Relaxed surfaces of Be2GaLiSe4 (I-4)

Miller indices refer to the conventional cell with roughly a = 5.5 Å, c = 10.7 Å. A slab's termination, or an adsorbate's site, needn't be the most stable one. Unless it was free, the lattice is the bulk crystal's, which may come from another functional.

A (102) slab (12 Be, 6 Ga, 6 Li and 24 Se atoms), relaxed in r2SCAN with the first 16 atoms held:
48
Lattice="5.428 0 0 0 15.2532 0 0 0 23.8138" pbc="T T F"
Se 1.373 0.089 10.843
Se 1.199 11.424 10.939
Be 2.714 1.882 10.952
Se 1.515 3.775 10.961
Be 2.714 5.695 10.952
Li 2.714 9.508 10.952
Ga 2.714 13.322 10.952
Se 1.341 7.491 11.064
Se 4.087 5.784 12.749
Se 3.913 1.866 12.846
Ga 0 3.763 12.858
Be 0 7.577 12.858
Se 4.229 9.47 12.867
Be 0 11.39 12.858
Li 0 15.203 12.858
Se 4.055 13.186 12.971
Se 1.572 3.997 6.75
Se 1.046 0.136 7.024
Se 1.384 7.602 7.086
Se 1.272 11.261 7.143
Li 2.523 13.345 7.186
Ga 2.349 1.96 7.599
Be 2.424 5.774 7.591
Be 2.344 9.528 7.644
Li 0.1 3.841 8.845
Se 4.085 9.648 8.939
Be 0.075 11.468 8.949
Se 4.216 13.334 9.012
Be 0.028 15.194 9.003
Se 3.953 5.705 9.08
Ga 5.399 7.654 9.062
Se 4.11 1.824 9.192
Se 1.231 7.526 14.713
Se 1.369 11.462 14.713
Be 2.684 1.871 14.76
Se 1.369 3.659 14.842
Ga 2.75 9.454 14.818
Be 2.757 13.193 14.812
Se 1.553 15.176 14.77
Li 2.847 5.673 15.006
Ga 5.058 15.214 16.134
Be 5.152 3.794 16.233
Be 5.072 7.434 16.244
Se 3.96 1.99 16.649
Li 5.275 11.213 16.65
Se 3.901 13.309 16.737
Se 3.911 9.159 16.865
Se 4.36 5.568 16.993

A (110) slab (12 Be, 6 Ga, 6 Li and 24 Se atoms), relaxed in r2SCAN:
48
Lattice="7.6764 0 0 0 10.7148 0 0 0 25.5745" pbc="T T F"
Se 5.546 7.115 6.662
Se 2.124 1.666 6.783
Be 1.91 3.265 8.067
Be 5.622 8.674 8.141
Ga 5.81 5.615 8.358
Be 2.497 0.555 8.479
Se 7.536 9.395 8.722
Li 5.835 2.262 8.753
Li 1.852 7.889 8.798
Se 3.886 4.009 8.865
Se 0.003 4.056 8.927
Se 3.77 9.517 8.912
Se 1.974 1.131 10.609
Se 5.837 6.47 10.699
Ga 7.614 10.481 10.822
Be 0.002 5.133 10.923
Be 3.816 10.53 10.883
Se 5.637 1.174 10.995
Ga 3.813 5.135 11
Se 1.813 6.513 10.952
Se 3.743 9.124 12.619
Li 1.905 2.44 12.719
Se 7.569 3.801 12.711
Be 5.769 2.482 12.805
Be 1.907 7.839 12.77
Li 5.771 7.798 12.855
Se 0.107 9.159 12.863
Se 3.933 3.766 12.955
Se 5.863 1.155 14.623
Se 2.04 6.532 14.579
Ga 3.863 10.492 14.575
Be 3.861 5.172 14.692
Be 7.675 10.49 14.651
Ga 0.062 5.124 14.753
Se 1.84 1.112 14.876
Se 5.702 6.488 14.965
Se 7.674 9.413 16.647
Se 3.907 4.16 16.663
Se 3.79 9.366 16.709
Li 5.825 2.531 16.776
Li 1.841 7.619 16.821
Se 0.141 4.038 16.853
Be 5.179 5.912 17.095
Ga 1.867 0.257 17.217
Be 2.054 3.316 17.434
Be 5.767 8.622 17.507
Se 5.552 7.023 18.791
Se 2.13 1.758 18.912

A (103) slab (16 Be, 8 Ga, 8 Li and 32 Se atoms), relaxed in r2SCAN with the first 22 atoms held:
64
Lattice="10.1173 0 0 2.9122 10.4581 0 0 0 25.9946" pbc="T T F"
Se 6.507 2.398 11.048
Se 7.963 7.627 11.048
Be 7.82 0.64 11.505
Be 9.276 5.869 11.505
Se 9.929 1.297 11.885
Se 11.386 6.526 11.885
Be 2.762 4.866 12.251
Be 4.218 10.095 12.251
Se 3.35 0.492 12.713
Se 4.806 5.721 12.713
Li 6.364 3.862 12.997
Li 7.82 9.091 12.997
Se 8.583 4.817 13.36
Se 10.039 10.046 13.36
Ga 9.967 2.859 13.743
Ga 11.423 8.088 13.743
Se 2.139 3.614 14.032
Se 3.595 8.843 14.032
Be 3.452 1.856 14.489
Be 4.908 7.085 14.489
Se 5.561 2.514 14.868
Se 7.017 7.743 14.868
Li 5.908 0.211 7.109
Se 7.262 2.372 7.3
Se 8.662 7.819 7.309
Se 0.82 0.993 7.81
Se 2.211 6.238 7.781
Ga 10.021 6.142 8.189
Ga 8.674 0.818 8.287
Se 5.619 5.389 8.748
Se 4.142 0.134 8.872
Be 3.507 4.945 8.921
Be 4.943 10.121 8.954
Be 6.99 3.624 9.182
Be 8.46 8.825 9.248
Se 9.12 4.498 9.674
Se 10.618 9.679 9.761
Li 10.741 2.589 9.859
Li 12.214 7.754 9.852
Se 2.802 3.562 10.394
Se 4.265 8.748 10.416
Ga 5.715 6.787 10.742
Ga 4.248 1.646 10.808
Be 7.012 0.881 15.247
Be 8.448 6.078 15.293
Se 10.554 6.889 15.65
Se 9.093 1.665 15.654
Li 1.956 4.993 16.242
Se 2.752 0.762 16.278
Se 4.22 6.015 16.309
Li 3.392 10.21 16.255
Ga 5.671 4.08 16.794
Ga 7.04 9.221 16.805
Be 9.404 3.315 17.045
Se 9.373 10.062 17.049
Se 7.927 4.91 17.135
Be 10.907 8.475 17.087
Be 2.784 2.43 17.736
Be 4.316 7.682 17.808
Se 1.065 3.615 18.114
Se 2.542 8.836 18.158
Se 4.61 3.12 18.705
Se 6.155 8.304 18.738
Li 5.625 0.925 18.97

A (112) slab (8 Be, 4 Ga, 4 Li and 16 Se atoms), relaxed in r2SCAN with the first 12 atoms held:
32
Lattice="6.5904 0 0 0 7.6764 0 0 0 26.5613" pbc="T T F"
Be 2.12 0 11.031
Be 5.415 1.919 11.031
Ga 2.12 3.838 11.031
Li 5.415 5.757 11.031
Se 5.455 2.02 13.27
Se 2.152 7.554 13.291
Se 2.035 3.961 13.454
Se 5.313 5.657 13.469
Ga 6.475 0 14.151
Li 3.18 1.919 14.151
Be 6.475 3.838 14.151
Be 3.18 5.757 14.151
Se 3.624 2.058 6.83
Se 6.472 4.265 7.036
Se 3.199 5.723 7.085
Li 1.219 2.314 7.654
Be 4.51 3.885 7.928
Ga 3.78 0.123 8.046
Be 1.298 5.366 8.067
Se 0.949 1.813 10.239
Se 4.385 3.724 10.194
Se 1.11 5.875 10.179
Se 4.26 0.114 10.383
Se 6.522 3.756 16.348
Se 3.088 5.866 16.338
Se 6.518 0.098 16.578
Be 1.023 1.997 16.86
Se 3.122 1.891 17.175
Ga 4.267 4.012 17.386
Be 4.688 6.828 17.447
Li 0.796 5.673 17.756
Se 5.035 5.522 19.126
